Relaxed structures: F-43m CuI(110) on P63/mmc WSe2(0001)

3 cells of CuI(110) on 8 of WSe2(0001), with [001] along [1-100]; the film is strained by +4.0% and −4.5% in the plane and +1.1% along its normal. The learned potential PET-MAD placed the film on the substrate, for up to three pairs of terminations. DFT then relaxed up to 6 Å on each side of the interface, with the rest of the substrate held and the rest of the film rigid, and the same atoms of each slab alone.

The interface (27 Cu, 27 I, 64 Se and 32 W atoms), relaxed in r2SCAN+rVV10:
150
Lattice="0 5.7146 0 -13.1973 0 0 0 0 57.6" pbc="T T F"
Se -11.541 0.946 6.776
Se -8.242 0.946 6.776
Se -4.942 0.946 6.776
Se -1.643 0.946 6.776
Se -13.191 3.803 6.776
Se -9.892 3.803 6.776
Se -6.592 3.803 6.776
Se -3.293 3.803 6.776
W -13.194 1.898 8.44
W -9.894 1.898 8.44
W -6.595 1.898 8.44
W -3.296 1.898 8.44
W -11.544 4.755 8.44
W -8.245 4.755 8.44
W -4.945 4.755 8.44
W -1.646 4.755 8.44
Se -11.544 0.945 10.1
Se -8.245 0.945 10.1
Se -4.945 0.945 10.1
Se -1.646 0.945 10.1
Se -13.193 3.803 10.1
Se -9.894 3.803 10.1
Se -6.595 3.803 10.1
Se -3.296 3.803 10.1
Se -9.898 1.905 13.416
Se -6.599 1.905 13.416
Se -3.299 1.905 13.416
Se 0 1.905 13.416
Se -11.548 4.762 13.416
Se -8.248 4.762 13.416
Se -4.949 4.762 13.416
Se -1.65 4.762 13.416
W -11.548 0.952 15.083
W -8.248 0.952 15.083
W -4.949 0.952 15.083
W -1.65 0.952 15.083
W -9.898 3.81 15.083
W -6.599 3.81 15.083
W -3.299 3.81 15.083
W 0 3.81 15.083
Se -9.898 1.905 16.749
Se -6.599 1.905 16.749
Se -3.299 1.905 16.749
Se 0 1.905 16.749
Se -11.548 4.762 16.749
Se -8.248 4.762 16.749
Se -4.949 4.762 16.749
Se -1.65 4.762 16.749
Se -11.548 0.952 19.958
Se -8.248 0.952 19.958
Se -4.949 0.952 19.958
Se -1.65 0.952 19.958
Se -9.898 3.81 19.958
Se -6.599 3.81 19.958
Se -3.299 3.81 19.958
Se 0 3.81 19.958
W -9.898 1.905 21.624
W -6.599 1.905 21.624
W -3.299 1.905 21.624
W 0 1.905 21.624
W -11.548 4.762 21.624
W -8.248 4.762 21.624
W -4.949 4.762 21.624
W -1.65 4.762 21.624
Se -11.548 0.952 23.291
Se -8.248 0.952 23.291
Se -4.949 0.952 23.291
Se -1.65 0.952 23.291
Se -9.898 3.81 23.291
Se -6.599 3.81 23.291
Se -3.299 3.81 23.291
Se 0 3.81 23.291
Se -9.917 1.86 26.581
Se -6.619 1.862 26.582
Se -3.32 1.87 26.584
Se -0.02 1.869 26.583
Se -11.568 4.725 26.579
Se -8.268 4.723 26.578
Se -4.969 4.726 26.579
Se -1.67 4.729 26.58
W -11.567 0.913 28.25
W -1.67 0.916 28.249
W -9.918 3.765 28.241
W -6.618 3.768 28.242
W -3.319 3.778 28.247
W -0.021 3.776 28.246
W -8.268 0.911 28.251
W -4.97 0.914 28.25
Se -9.919 1.865 29.918
Se -6.617 1.867 29.917
Se -3.318 1.876 29.908
Se -0.023 1.873 29.911
Se -11.561 4.717 29.908
Se -8.27 4.711 29.903
Se -4.975 4.721 29.913
Se -1.669 4.727 29.919
I -12.49 0.388 33.356
I -8.09 0.42 33.384
I -3.69 0.365 33.351
Cu -10.302 1.275 34.279
Cu -5.872 1.268 34.27
Cu -1.495 0.858 34.605
Cu -8.089 4.806 35.573
Cu -3.566 4.85 35.574
Cu -12.63 4.865 35.572
I -1.494 3.25 35.657
I -10.325 3.379 35.685
I -5.861 3.369 35.684
I -12.481 0.427 37.818
I -8.093 0.433 37.804
I -3.705 0.424 37.816
Cu -10.283 1.84 37.753
Cu -5.902 1.837 37.758
Cu -1.495 1.786 37.778
I -10.293 3.264 39.94
I -5.894 3.264 39.94
I -1.495 3.264 39.94
Cu -12.493 4.657 39.94
Cu -8.094 4.657 39.94
Cu -3.695 4.657 39.94
I -12.492 0.407 42.078
I -8.093 0.407 42.078
I -3.694 0.407 42.078
Cu -10.293 1.799 42.079
Cu -5.894 1.799 42.079
Cu -1.495 1.799 42.079
I -10.293 3.264 44.217
I -5.894 3.264 44.217
I -1.495 3.264 44.217
Cu -12.493 4.657 44.218
Cu -8.094 4.657 44.218
Cu -3.695 4.657 44.218
I -12.488 0.435 46.337
I -8.089 0.435 46.337
I -3.69 0.435 46.337
Cu -10.287 1.828 46.405
Cu -5.887 1.828 46.405
Cu -1.488 1.828 46.405
I -10.28 3.357 48.472
I -5.881 3.357 48.472
I -1.482 3.357 48.472
Cu -12.47 4.9 48.617
Cu -8.071 4.9 48.617
Cu -3.672 4.9 48.617
Cu -10.313 1.114 49.718
Cu -5.914 1.114 49.718
Cu -1.515 1.114 49.718
I -12.51 0.429 50.837
I -8.111 0.429 50.837
I -3.712 0.429 50.837

The strained slab of F-43m CuI(110) alone (27 Cu and 27 I atoms), relaxed in r2SCAN+rVV10:
54
Lattice="0 5.7146 0 -13.1973 0 0 0 0 30.72" pbc="T T F"
I -12.746 0.455 6.627
I -8.35 0.455 6.625
I -3.948 0.454 6.625
Cu -10.58 1.112 7.781
Cu -6.181 1.121 7.763
Cu -1.781 1.112 7.776
Cu -12.278 4.933 8.794
Cu -7.879 4.935 8.791
Cu -3.479 4.93 8.791
I -10.21 3.371 8.957
I -5.811 3.37 8.955
I -1.411 3.368 8.957
Cu -10.309 1.809 10.989
Cu -5.908 1.813 10.991
Cu -1.516 1.805 10.989
I -12.5 0.428 11.092
I -8.1 0.428 11.09
I -3.702 0.428 11.091
I -10.296 3.243 13.198
I -5.897 3.243 13.198
I -1.498 3.243 13.198
Cu -12.496 4.636 13.198
Cu -8.097 4.636 13.198
Cu -3.698 4.636 13.198
I -12.496 0.386 15.337
I -8.097 0.386 15.337
I -3.698 0.386 15.337
Cu -10.297 1.778 15.337
Cu -5.898 1.778 15.337
Cu -1.499 1.778 15.337
I -10.296 3.243 17.475
I -5.897 3.243 17.475
I -1.498 3.243 17.475
Cu -12.496 4.636 17.476
Cu -8.097 4.636 17.476
Cu -3.698 4.636 17.476
I -12.492 0.414 19.595
I -8.093 0.414 19.595
I -3.693 0.414 19.595
Cu -10.29 1.807 19.663
Cu -5.891 1.807 19.663
Cu -1.492 1.807 19.663
I -10.283 3.336 21.73
I -5.884 3.336 21.73
I -1.485 3.336 21.73
Cu -12.473 4.879 21.875
Cu -8.074 4.879 21.875
Cu -3.675 4.879 21.875
Cu -10.316 1.093 22.976
Cu -5.917 1.093 22.976
Cu -1.518 1.093 22.976
I -12.514 0.407 24.095
I -8.114 0.407 24.095
I -3.715 0.407 24.095
